Relaxed structures from a DFT study of these cases:
- MoCl5 adsorbed on a full inhibitor layer of bis(dimethylamino)dimethylsilane (bound by SiMe2(NMe2)2 + H* → SiC4H12N* + C2H7N; 2.0 per nm²) on β-Si3N4(0001) with 6.0 OH and 6.0 NH per nm²
- the reaction O-H* + MoCl5 → O-MoCl4* + HCl at a full inhibitor layer of bis(dimethylamino)dimethylsilane (bound by SiMe2(NMe2)2 + H* → SiC4H12N* + C2H7N; 2.0 per nm²) on β-Si3N4(0001) with 6.0 OH and 6.0 NH per nm²
- the reaction O-[C4H12NSi]* + MoCl5 → O-MoCl4* + [C4H12NSi]Cl at a full inhibitor layer of bis(dimethylamino)dimethylsilane (bound by SiMe2(NMe2)2 + H* → SiC4H12N* + C2H7N; 2.0 per nm²) on β-Si3N4(0001) with 6.0 OH and 6.0 NH per nm²
- MoCl5 adsorbed on a full inhibitor layer of bis(dimethylamino)dimethylsilane (bound by SiMe2(NMe2)2 + H* → SiC4H12N* + C2H7N; 2.0 per nm²), less one molecule per cell, on β-Si3N4(0001) with 6.0 OH and 6.0 NH per nm²
- the reaction O-H* + MoCl5 → O-MoCl4* + HCl at a full inhibitor layer of bis(dimethylamino)dimethylsilane (bound by SiMe2(NMe2)2 + H* → SiC4H12N* + C2H7N; 2.0 per nm²), less one molecule per cell, on β-Si3N4(0001) with 6.0 OH and 6.0 NH per nm²
- the reaction O-[C4H12NSi]* + MoCl5 → O-MoCl4* + [C4H12NSi]Cl at a full inhibitor layer of bis(dimethylamino)dimethylsilane (bound by SiMe2(NMe2)2 + H* → SiC4H12N* + C2H7N; 2.0 per nm²), less one molecule per cell, on β-Si3N4(0001) with 6.0 OH and 6.0 NH per nm²

They can include metastable forms and reference structures, such as a clean host or a free molecule. Learned potentials proposed many of the starting structures, and made any amorphous part.

A slab (C12Cl5H69MoN63O9Si48, net moment 1 μB), relaxed in r2SCAN+rVV10 with the first 60 atoms held:
207
Lattice="13.1581 0 0 -6.5791 11.3953 0 0 0 30" pbc="T T F"
H 10.907 0.976 6
H 6.859 1.361 6
H 1.971 1.461 6
H 4.328 4.775 6
H 0.28 5.159 6
H 8.55 5.26 6
H -2.251 8.573 6
H 6.859 8.958 6
H 1.971 9.058 6
H 4.546 1.866 6.36
H -0.657 2.727 6.36
H 9.269 3.005 6.359
H -2.033 5.664 6.36
H 5.922 6.525 6.36
H 2.689 6.803 6.359
H 4.546 9.463 6.36
H -0.657 10.323 6.36
H -3.89 10.602 6.359
N 8.772 0 7.197
Si 10.487 0.212 7.197
Si 7.731 1.379 7.197
Si 1.52 2.207 7.197
N -0.203 2.392 7.197
N 4.609 2.426 7.197
N 8.752 2.779 7.197
N 2.193 3.798 7.197
Si 3.908 4.011 7.197
Si 1.152 5.177 7.197
Si 8.099 6.006 7.197
N -1.97 6.225 7.197
N 6.376 6.191 7.197
N 2.173 6.577 7.197
N -4.386 7.597 7.197
Si -2.672 7.809 7.197
Si 7.731 8.975 7.197
Si 1.52 9.804 7.197
N -0.203 9.989 7.197
N 4.609 10.023 7.197
N -4.406 10.375 7.197
N 4.386 0 8.649
N 10.985 1.02 8.649
N 1.97 1.372 8.649
N 6.783 1.406 8.649
Si 5.059 1.591 8.649
Si -1.152 2.42 8.649
Si 9.251 3.586 8.649
N -2.193 3.799 8.649
N 4.406 4.818 8.649
N 0.203 5.205 8.649
N 8.549 5.171 8.649
Si -1.52 5.389 8.649
Si 5.427 6.218 8.649
Si 2.672 7.384 8.649
N 4.386 7.597 8.649
N -2.173 8.617 8.649
N 1.97 8.969 8.649
N 6.782 9.003 8.649
Si 5.059 9.188 8.649
Si -1.152 10.017 8.649
Si -3.908 11.183 8.649
Si 10.494 0.213 10.107
Si 7.743 1.382 10.096
Si 1.512 2.204 10.088
N -0.212 2.41 10.085
N 4.616 2.411 10.097
N 8.758 2.788 10.093
N 2.193 3.801 10.122
Si 3.914 4 10.117
Si 1.153 5.18 10.089
Si 8.088 6.009 10.09
N -1.954 6.217 10.103
N 6.355 6.186 10.104
N 2.176 6.593 10.107
N -4.384 7.596 10.106
Si -2.666 7.801 10.111
Si 7.737 8.976 10.092
Si 1.515 9.811 10.107
N -0.21 9.963 10.106
N 4.615 10.017 10.103
N -4.398 10.375 10.088
N 2.199 11.393 10.109
N 10.961 1.06 11.541
N 1.988 1.362 11.511
N 6.798 1.389 11.535
Si 5.081 1.526 11.526
Si -1.163 2.435 11.539
Si 9.235 3.607 11.548
N 0.21 5.212 11.534
N 8.56 5.187 11.522
Si 2.69 7.445 11.515
N 6.788 8.972 11.531
N 4.366 4.817 11.602
Si -1.519 5.401 11.577
Si 5.413 6.205 11.569
N 4.38 7.602 11.64
N -2.171 8.58 11.581
N 1.988 9.001 11.589
Si 5.077 9.211 11.577
Si -1.133 9.958 11.586
Si -3.904 11.169 11.552
N -2.18 11.335 11.64
N 10.951 3.815 11.663
N 4.552 2.36 12.886
N -0.101 2.492 12.859
N 6.418 6.176 12.935
N 4.6 10.133 12.931
N -4.442 10.303 12.943
Si 10.514 0.299 13.044
Si 7.683 1.374 13.029
Si 1.565 2.191 12.966
N 8.695 2.773 12.968
Si 1.11 5.006 12.982
Si 8.104 5.996 12.988
N -1.971 6.269 13.001
N 2.053 6.583 12.994
Si 7.708 8.909 12.993
N -0.098 9.934 12.962
N 8.805 0.072 13.109
N 2.256 3.773 13.141
Si 3.973 3.924 13.052
N 8.769 7.563 13.105
Si -2.693 7.826 13.059
Si 1.602 9.889 13.054
H 1.384 7.221 13.444
H 9.489 2.67 13.597
H -3.703 10.271 13.642
H 4.653 1.817 13.731
H -0.564 2.659 13.742
H -2.387 5.651 13.698
H 2.823 6.576 13.7
H 5.93 5.942 13.793
H 4.867 9.719 13.819
H -0.577 10.238 13.803
H 8.404 4.187 14.114
H 1.633 0.383 14.164
O 6.719 1.236 14.316
O 10.995 1.193 14.317
O 1.888 1.314 14.291
O 0.242 5.074 14.328
O 8.543 5.138 14.299
O 6.766 9.003 14.31
H -2.106 3.989 14.396
O 4.581 4.495 14.44
H -0.46 5.74 14.356
O -2.31 8.699 14.378
O 2.067 9.2 14.499
H 6.206 8.258 14.571
H 6.349 1.924 14.942
Cl 4.221 7.302 14.967
H 3.534 1.814 15.41
C -2.075 3.754 15.46
H 4.719 0.576 15.839
Si 10.816 1.947 15.815
H 8.47 2.532 15.932
H -1.129 4.116 15.855
H 10.284 4.322 15.94
H -5.079 9.598 15.884
H -3.951 10.958 15.894
H 0.373 2.457 16.021
H 8.25 7.19 16.004
Si -2.651 8.845 16.019
H 8.621 0.791 16.137
C 4.286 1.532 16.14
Si 4.726 4.194 16.073
H -0.613 10.264 16.099
Mo 2.731 8.746 16.204
Cl 4.544 10.175 16.202
N 5.334 2.545 16.265
H 2.335 3.674 16.313
H 6.994 5.03 16.311
Cl 0.976 7.17 16.287
C -4.128 9.951 16.275
C 9.076 1.744 16.388
H 5.846 6.322 16.683
C 6.044 5.26 16.797
N -2.951 7.332 16.775
C -1.21 9.682 16.804
H 0.805 1.001 16.911
C 0.175 1.9 16.936
C 3.054 4.296 16.85
H 2.668 5.313 16.86
H 8.814 5.778 16.882
C 8.835 6.87 16.866
H 3.758 1.375 17.091
N 11.931 1.557 17.052
H -0.532 8.974 17.266
H 6.498 1.254 17.446
H -4.234 10.047 17.361
H 9.009 1.88 17.469
C 6.088 2.266 17.494
H 6.914 2.96 17.616
H -1.554 10.364 17.584
Cl 1.714 10.162 17.7
H 0.497 2.519 17.785
H -2.176 5.683 17.815
H -1.123 7.092 17.806
H 8.333 7.228 17.778
H 3.096 3.948 17.887
H 6.15 5.067 17.866
C -2.16 6.778 17.862
Cl 3.652 7.624 18.036
C 11.633 0.896 18.305
H 10.586 0.609 18.364
H 5.443 2.326 18.383
H 5.649 11.378 18.425
H -2.563 7.07 18.843
H 11.867 1.562 19.146

A slab (C12Cl4H68MoN63O9Si48, net moment 1 μB), relaxed in r2SCAN+rVV10 with the first 60 atoms held:
205
Lattice="13.1581 0 0 -6.5791 11.3953 0 0 0 30" pbc="T T F"
H 10.907 0.976 6
H 6.859 1.361 6
H 1.971 1.461 6
H 4.328 4.775 6
H 0.28 5.159 6
H 8.55 5.26 6
H -2.251 8.573 6
H 6.859 8.958 6
H 1.971 9.058 6
H 4.546 1.866 6.36
H -0.657 2.727 6.36
H 9.269 3.005 6.359
H -2.033 5.664 6.36
H 5.922 6.525 6.36
H 2.689 6.803 6.359
H 4.546 9.463 6.36
H -0.657 10.323 6.36
H -3.89 10.602 6.359
N 8.772 0 7.197
Si 10.487 0.212 7.197
Si 7.731 1.379 7.197
Si 1.52 2.207 7.197
N -0.203 2.392 7.197
N 4.609 2.426 7.197
N 8.752 2.779 7.197
N 2.193 3.798 7.197
Si 3.908 4.011 7.197
Si 1.152 5.177 7.197
Si 8.099 6.006 7.197
N -1.97 6.225 7.197
N 6.376 6.191 7.197
N 2.173 6.577 7.197
N -4.386 7.597 7.197
Si -2.672 7.809 7.197
Si 7.731 8.975 7.197
Si 1.52 9.804 7.197
N -0.203 9.989 7.197
N 4.609 10.023 7.197
N -4.406 10.375 7.197
N 4.386 0 8.649
N 10.985 1.02 8.649
N 1.97 1.372 8.649
N 6.783 1.406 8.649
Si 5.059 1.591 8.649
Si -1.152 2.42 8.649
Si 9.251 3.586 8.649
N -2.193 3.799 8.649
N 4.406 4.818 8.649
N 0.203 5.205 8.649
N 8.549 5.171 8.649
Si -1.52 5.389 8.649
Si 5.427 6.218 8.649
Si 2.672 7.384 8.649
N 4.386 7.597 8.649
N -2.173 8.617 8.649
N 1.97 8.969 8.649
N 6.782 9.003 8.649
Si 5.059 9.188 8.649
Si -1.152 10.017 8.649
Si -3.908 11.183 8.649
N 8.773 0.003 10.107
Si 10.49 0.215 10.106
Si 7.74 1.385 10.093
Si 1.51 2.21 10.092
N -0.218 2.395 10.093
N 4.615 2.408 10.096
N 8.758 2.789 10.093
N 2.194 3.801 10.125
Si 3.915 4 10.117
Si 1.157 5.189 10.101
Si 8.085 6.006 10.091
N -1.958 6.208 10.105
N 6.359 6.188 10.104
N 2.174 6.597 10.094
N 8.772 7.594 10.109
Si -2.668 7.791 10.1
Si 7.737 8.979 10.095
Si 1.519 9.811 10.098
N -0.211 9.967 10.105
N 4.619 10.024 10.104
N -4.398 10.38 10.093
N 1.972 1.371 11.525
N 6.794 1.394 11.536
Si 5.074 1.548 11.537
Si 9.24 3.604 11.546
N 8.556 5.181 11.527
Si 2.685 7.408 11.544
N 6.795 8.991 11.546
N 10.941 1.053 11.556
Si -1.162 2.419 11.552
N 4.402 4.792 11.595
N 0.22 5.206 11.553
Si -1.496 5.387 11.574
Si 5.406 6.207 11.566
N 4.393 7.607 11.606
N -2.179 8.58 11.565
N 2.012 9.007 11.564
Si 5.073 9.198 11.569
Si -1.149 9.965 11.571
Si -3.908 11.187 11.551
N 10.956 3.804 11.672
N -2.184 11.352 11.651
N -0.132 2.414 12.899
N 4.542 2.391 12.901
N 2.172 6.544 12.902
N -0.123 9.943 12.95
Si 10.5 0.256 13.038
Si 7.686 1.353 13.015
Si 1.55 2.219 12.979
N 8.698 2.752 12.963
Si 3.921 3.957 13.05
Si 1.18 5.174 13.008
Si 8.09 5.992 12.988
N -1.986 6.248 12.992
N 6.405 6.185 12.95
Si -2.698 7.802 13.021
Si 7.729 8.924 12.994
Si 1.564 9.856 12.992
N 4.611 10.101 12.959
N -4.416 10.312 12.953
N 8.789 0.029 13.112
N 8.761 7.558 13.107
N 2.209 3.797 13.172
H 9.483 2.673 13.602
H -3.645 10.242 13.615
H 4.443 1.789 13.706
H -0.55 2.805 13.732
H -2.416 5.635 13.682
H 2.75 6.714 13.72
H 5.922 5.828 13.77
H 5.178 9.844 13.765
H -0.577 10.305 13.781
H 1.751 0.386 14.123
H 8.381 4.183 14.11
H -0.455 5.899 14.248
O 6.739 1.216 14.325
O 1.963 1.326 14.286
H -2.026 3.893 14.313
O 8.531 5.13 14.303
O -2.308 8.675 14.335
O 6.814 9.051 14.344
O 10.948 1.029 14.403
O 0.293 5.29 14.367
O 4.536 4.539 14.457
O 1.975 9.158 14.512
H 6.298 8.273 14.603
H 6.326 1.944 14.842
Cl 4.301 7.396 15.02
C -1.877 3.656 15.368
H 3.649 1.467 15.489
H -0.839 3.878 15.608
Si 10.762 1.929 15.786
H 8.532 2.899 15.83
H 0.311 1.532 15.88
H -2.502 4.356 15.927
Si -2.53 8.649 15.983
Mo 2.885 8.948 16.049
H -3.749 10.813 16.001
H 4.987 0.502 16.137
H 8.394 1.17 16.122
H 2.231 3.093 16.111
Si 4.464 4.132 16.07
H -4.889 9.478 16.064
H 2.094 4.838 16.211
H 8.235 7.148 16.213
H -0.587 10.143 16.155
C 4.383 1.399 16.288
C 9.001 2.045 16.323
N 5.253 2.573 16.334
H -0.141 8.466 16.379
C -3.913 9.816 16.412
C 2.679 3.984 16.551
N -2.863 7.086 16.637
C -0.9 9.209 16.625
H 6.408 5.546 16.687
Cl 4.833 9.878 16.688
C 0.024 1.335 16.912
H 8.805 5.624 16.874
C 8.922 6.711 16.938
N 11.745 1.355 17.075
C 5.422 5.338 17.111
H 0.438 0.354 17.182
H 3.823 1.27 17.227
H 4.899 6.283 17.224
H -0.901 6.533 17.197
H 8.961 2.251 17.394
Cl 2.122 7.273 17.367
H 6.602 1.474 17.5
C 6.098 2.443 17.524
H -3.96 9.919 17.501
Cl 1.873 10.429 17.512
H 0.507 2.088 17.551
H 6.858 3.218 17.558
H 2.581 3.914 17.64
C -1.925 6.471 17.567
H -2.162 5.41 17.687
H -0.874 9.355 17.706
H 8.613 7.031 17.945
H 5.566 4.923 18.11
H 10.266 1.039 18.534
C 11.341 1.172 18.452
H 5.508 2.486 18.452
H -1.958 6.925 18.569
H 11.813 0.274 18.868
H 11.648 2.024 19.075

A slab (C12H69N63O9Si48), relaxed in r2SCAN+rVV10 with the first 60 atoms held:
201
Lattice="13.1581 0 0 -6.5791 11.3953 0 0 0 25" pbc="T T F"
H 10.907 0.976 6
H 6.859 1.361 6
H 1.971 1.461 6
H 4.328 4.775 6
H 0.28 5.159 6
H 8.55 5.26 6
H -2.251 8.573 6
H 6.859 8.958 6
H 1.971 9.058 6
H 4.546 1.866 6.36
H -0.657 2.727 6.36
H 9.269 3.005 6.359
H -2.033 5.664 6.36
H 5.922 6.525 6.36
H 2.689 6.803 6.359
H 4.546 9.463 6.36
H -0.657 10.323 6.36
H -3.89 10.602 6.359
N 8.772 0 7.197
Si 10.487 0.212 7.197
Si 7.731 1.379 7.197
Si 1.52 2.207 7.197
N -0.203 2.392 7.197
N 4.609 2.426 7.197
N 8.752 2.779 7.197
N 2.193 3.798 7.197
Si 3.908 4.011 7.197
Si 1.152 5.177 7.197
Si 8.099 6.006 7.197
N -1.97 6.225 7.197
N 6.376 6.191 7.197
N 2.173 6.577 7.197
N -4.386 7.597 7.197
Si -2.672 7.809 7.197
Si 7.731 8.975 7.197
Si 1.52 9.804 7.197
N -0.203 9.989 7.197
N 4.609 10.023 7.197
N -4.406 10.375 7.197
N 4.386 0 8.649
N 10.985 1.02 8.649
N 1.97 1.372 8.649
N 6.783 1.406 8.649
Si 5.059 1.591 8.649
Si -1.152 2.42 8.649
Si 9.251 3.586 8.649
N -2.193 3.799 8.649
N 4.406 4.818 8.649
N 0.203 5.205 8.649
N 8.549 5.171 8.649
Si -1.52 5.389 8.649
Si 5.427 6.218 8.649
Si 2.672 7.384 8.649
N 4.386 7.597 8.649
N -2.173 8.617 8.649
N 1.97 8.969 8.649
N 6.782 9.003 8.649
Si 5.059 9.188 8.649
Si -1.152 10.017 8.649
Si -3.908 11.183 8.649
N 8.779 -0.001 10.118
Si 10.497 0.201 10.106
Si 7.741 1.384 10.097
Si 1.516 2.208 10.096
N -0.217 2.388 10.11
N 4.627 2.424 10.101
N 8.764 2.788 10.101
N 2.191 3.798 10.095
Si 3.907 4.004 10.09
Si 1.156 5.178 10.092
Si 8.089 6.006 10.098
N -1.962 6.215 10.102
N 6.362 6.187 10.095
N 2.172 6.586 10.095
N 8.769 7.595 10.115
Si -2.672 7.803 10.103
Si 7.735 8.983 10.096
Si 1.511 9.805 10.091
N -0.215 9.994 10.098
N 4.616 10.007 10.104
N -4.404 10.387 10.097
N 2.015 1.402 11.534
N 4.364 4.837 11.531
N 0.21 5.187 11.541
N 8.556 5.181 11.541
N 1.982 8.974 11.53
N 6.785 8.983 11.536
N 4.383 0.009 11.627
N 10.988 0.994 11.579
N 6.803 1.386 11.553
Si 5.079 1.589 11.561
Si -1.147 2.402 11.583
Si 9.251 3.604 11.562
Si -1.511 5.392 11.57
Si 5.423 6.199 11.557
Si 2.659 7.388 11.553
N -2.21 8.63 11.551
Si 5.075 9.162 11.556
Si -1.176 10.016 11.552
Si -3.912 11.198 11.558
N -2.189 3.79 11.671
N 4.375 7.582 11.67
N 4.639 2.501 12.936
N 6.441 6.174 12.917
N -1.988 6.303 12.931
N -0.166 9.999 12.929
N -4.479 10.351 12.926
Si 10.466 0.192 13.018
Si 7.732 1.332 13.005
Si 1.58 2.202 13.001
N -0.124 2.357 12.967
N 8.742 2.718 12.963
Si 3.908 4.024 12.98
Si 1.135 5.129 12.994
Si 8.131 6.013 13.009
N 2.13 6.537 12.979
Si -2.696 7.847 13.021
Si 7.713 8.95 13.01
Si 1.511 9.787 12.985
N 4.564 10.01 12.984
N 2.208 3.797 13.071
N 2.189 11.358 13.136
N 8.767 7.602 13.163
H 9.499 2.684 13.643
H 2.924 6.43 13.609
H 4.053 9.372 13.593
H -0.69 9.692 13.743
H -0.635 2.038 13.784
H 4.981 2.095 13.799
H -1.977 5.772 13.793
H 5.995 6.521 13.756
H -4.174 10.765 13.799
H 1.798 7.975 14.137
H 5.965 9.529 14.129
H 8.36 4.24 14.238
O 10.937 1.026 14.346
O 4.341 4.879 14.303
O 8.593 5.177 14.338
O -2.174 8.678 14.324
O 1.961 8.927 14.307
O 6.724 8.943 14.315
O 2.073 1.431 14.368
O 6.818 1.41 14.382
O 0.211 5.136 14.36
H -0.162 4.263 14.532
H 6.7 0.543 14.785
H 2.6 2.046 14.92
H -1.255 11.118 15.802
H 0.357 0.816 15.944
H 8.783 2.395 15.947
Si 4.203 4.72 15.934
H 0.071 9.93 15.924
Si 11.035 0.823 15.996
H 2.196 6.173 16.04
Si -2.207 8.9 15.963
H -4.109 10.475 15.971
H -4.699 8.839 16.147
H 3.247 10.032 16.054
H 6.292 10.592 16.06
H 6.551 3.976 16.155
H -2.415 5.566 16.198
H 3.686 7.096 16.242
N 3.401 3.211 16.346
C -0.919 10.205 16.299
H 2.146 11.368 16.335
C 12.734 0.219 16.419
H 5.163 2.052 16.37
H 6.404 5.706 16.401
C -3.893 9.512 16.444
H 1.448 3.995 16.513
C 3.183 6.162 16.51
H -0.106 6.291 16.529
H -3.737 6.678 16.531
C 3.156 11.005 16.541
H 9.336 3.94 16.586
C 5.929 4.745 16.618
N 10.759 2.376 16.686
C 9.385 2.859 16.733
H 3.682 1.171 16.769
N -1.818 7.489 16.843
C 4.21 2.123 16.893
C -2.743 6.377 16.865
H 1.623 2.298 16.976
C 2.102 3.28 17.014
H 0.222 7.929 17.108
C -0.469 7.089 17.189
H -0.829 10.428 17.365
H 12.907 0.207 17.498
H -3.949 9.658 17.526
H 3.034 6.167 17.592
H 3.24 10.853 17.622
H -0.579 2.505 17.718
H 8.903 2.625 17.695
H -1.503 4.004 17.677
H 5.948 4.595 17.7
C -1.585 2.916 17.758
H -2.834 5.961 17.877
H 4.415 2.248 17.967
H 2.185 3.567 18.073
H -0.429 6.721 18.223
H 11.152 2.692 18.752

A slab (C12Cl5H69MoN63O9Si48, net moment 1 μB), relaxed in r2SCAN+rVV10 with the first 60 atoms held:
207
Lattice="13.1581 0 0 -6.5791 11.3953 0 0 0 30" pbc="T T F"
H 10.907 0.976 6
H 6.859 1.361 6
H 1.971 1.461 6
H 4.328 4.775 6
H 0.28 5.159 6
H 8.55 5.26 6
H -2.251 8.573 6
H 6.859 8.958 6
H 1.971 9.058 6
H 4.546 1.866 6.36
H -0.657 2.727 6.36
H 9.269 3.005 6.359
H -2.033 5.664 6.36
H 5.922 6.525 6.36
H 2.689 6.803 6.359
H 4.546 9.463 6.36
H -0.657 10.323 6.36
H -3.89 10.602 6.359
N 8.772 0 7.197
Si 10.487 0.212 7.197
Si 7.731 1.379 7.197
Si 1.52 2.207 7.197
N -0.203 2.392 7.197
N 4.609 2.426 7.197
N 8.752 2.779 7.197
N 2.193 3.798 7.197
Si 3.908 4.011 7.197
Si 1.152 5.177 7.197
Si 8.099 6.006 7.197
N -1.97 6.225 7.197
N 6.376 6.191 7.197
N 2.173 6.577 7.197
N -4.386 7.597 7.197
Si -2.672 7.809 7.197
Si 7.731 8.975 7.197
Si 1.52 9.804 7.197
N -0.203 9.989 7.197
N 4.609 10.023 7.197
N -4.406 10.375 7.197
N 4.386 0 8.649
N 10.985 1.02 8.649
N 1.97 1.372 8.649
N 6.783 1.406 8.649
Si 5.059 1.591 8.649
Si -1.152 2.42 8.649
Si 9.251 3.586 8.649
N -2.193 3.799 8.649
N 4.406 4.818 8.649
N 0.203 5.205 8.649
N 8.549 5.171 8.649
Si -1.52 5.389 8.649
Si 5.427 6.218 8.649
Si 2.672 7.384 8.649
N 4.386 7.597 8.649
N -2.173 8.617 8.649
N 1.97 8.969 8.649
N 6.782 9.003 8.649
Si 5.059 9.188 8.649
Si -1.152 10.017 8.649
Si -3.908 11.183 8.649
N 8.781 -0.001 10.121
Si 10.497 0.204 10.117
Si 7.739 1.383 10.09
Si 1.508 2.205 10.094
N -0.222 2.374 10.105
N 4.621 2.422 10.098
N 8.767 2.783 10.103
N 2.187 3.796 10.112
Si 3.906 4.005 10.1
Si 1.156 5.182 10.1
Si 8.096 6.006 10.099
N -1.964 6.212 10.105
N 6.365 6.185 10.099
N 2.18 6.586 10.093
N 8.769 7.599 10.113
Si -2.67 7.802 10.097
Si 7.742 8.99 10.096
Si 1.509 9.808 10.087
N -0.214 9.986 10.087
N 4.63 10.016 10.109
N -4.397 10.39 10.094
N 1.978 1.382 11.53
N 6.79 1.354 11.523
N 4.365 4.834 11.547
N 8.591 5.193 11.544
Si 2.679 7.398 11.541
N -2.204 8.632 11.535
N 1.979 8.976 11.521
Si -1.165 10.011 11.542
N 10.982 0.997 11.61
Si 5.078 1.595 11.561
Si -1.148 2.4 11.579
Si 9.253 3.591 11.572
N -2.181 3.783 11.64
N 0.218 5.2 11.558
Si -1.509 5.379 11.57
Si 5.426 6.198 11.562
N 6.807 9.029 11.555
Si 5.092 9.184 11.567
Si -3.902 11.203 11.551
N 4.389 0.006 11.651
N 4.396 7.6 11.666
N 4.614 2.504 12.926
N 8.712 2.706 12.936
N 6.458 6.186 12.913
N -0.138 9.999 12.895
Si 7.704 1.336 12.981
Si 1.581 2.196 13.007
N -0.126 2.34 12.95
Si 3.907 4.033 13.018
Si 1.161 5.144 13.005
Si 8.141 6.02 12.999
N -1.979 6.266 12.959
N 2.176 6.531 12.952
Si -2.651 7.826 13.003
Si 7.746 8.945 13.012
Si 1.533 9.792 12.979
N 4.592 10.038 12.996
N -4.397 10.334 12.958
Si 10.464 0.201 13.054
N 2.199 3.791 13.141
N -4.354 7.604 13.135
N 2.199 11.376 13.161
H 2.965 6.429 13.588
H 4.13 9.395 13.637
H -3.616 10.265 13.606
H -0.573 10.396 13.717
H 4.712 1.991 13.794
H -0.602 2.629 13.797
H 8.775 3.254 13.789
H -1.407 6.023 13.766
H 5.998 6.449 13.774
H 1.843 7.951 14.055
H 1.895 0.426 14.215
O 6.656 1.304 14.241
O 2.119 1.368 14.306
O 4.344 4.924 14.311
O -2.133 8.671 14.288
O 2.023 8.896 14.251
H 6.055 9.559 14.253
O 8.484 5.161 14.354
O 0.248 5.314 14.364
O 6.808 8.953 14.357
O 10.929 0.806 14.609
H 9.352 5.334 14.732
H -0.08 4.524 14.81
H 7.122 1.21 15.084
Cl 10.959 3.594 15.191
Si -2.004 8.777 15.927
H -2.944 11.038 15.907
Si 4.345 4.988 15.97
H 6.772 5.512 15.976
H 5.805 6.98 15.978
H -4.234 9.838 15.963
H -0.102 10.338 15.993
H 2.746 6.866 16.084
H 0.503 8.699 16.091
H 1.886 5.34 16.196
Mo 10.953 1.523 16.301
H 8.762 7.304 16.284
Cl 3.914 9.351 16.273
H 6.476 3.217 16.427
C 5.87 5.968 16.391
C -0.308 9.35 16.415
C -3.249 10.088 16.36
Cl 8.648 1.135 16.529
Cl 0.088 1.626 16.479
C 2.791 5.86 16.509
H 5.575 1.712 16.623
N 4.409 3.459 16.732
N -2.332 7.267 16.686
H 3.121 1.789 16.817
H 9.367 5.771 16.924
C 5.649 2.753 16.965
C -3.691 6.861 16.991
H -5.991 10.418 16.965
H 2.349 3.338 17.127
H -0.331 6.816 17.144
H 7.032 8.667 17.078
H -1.442 5.444 17.23
C 3.263 2.769 17.287
C -1.339 6.516 17.429
H -3.347 10.253 17.435
H 6.002 6.05 17.474
H -0.261 9.45 17.504
H 2.767 5.964 17.597
C 6.828 9.603 17.601
Si 5.032 9.723 17.938
H 5.908 2.725 18.034
H -3.993 7.148 18.011
Cl 10.69 3.006 18.142
N 11.155 0.026 18.358
H 3.383 2.615 18.37
H -1.449 6.654 18.517
H 7.41 9.617 18.525
H 2.534 10.844 18.516
H -0.017 0.629 18.836
H 4.839 7.545 18.974
C 3.28 11.388 19.09
C 12.178 0.519 19.322
H 9.51 1.012 19.25
C 4.485 8.539 19.26
H 3.401 8.49 19.356
H 11.864 1.485 19.713
H 3.42 10.905 20.061
H 4.916 8.775 20.235
H 5.686 11.212 20.16
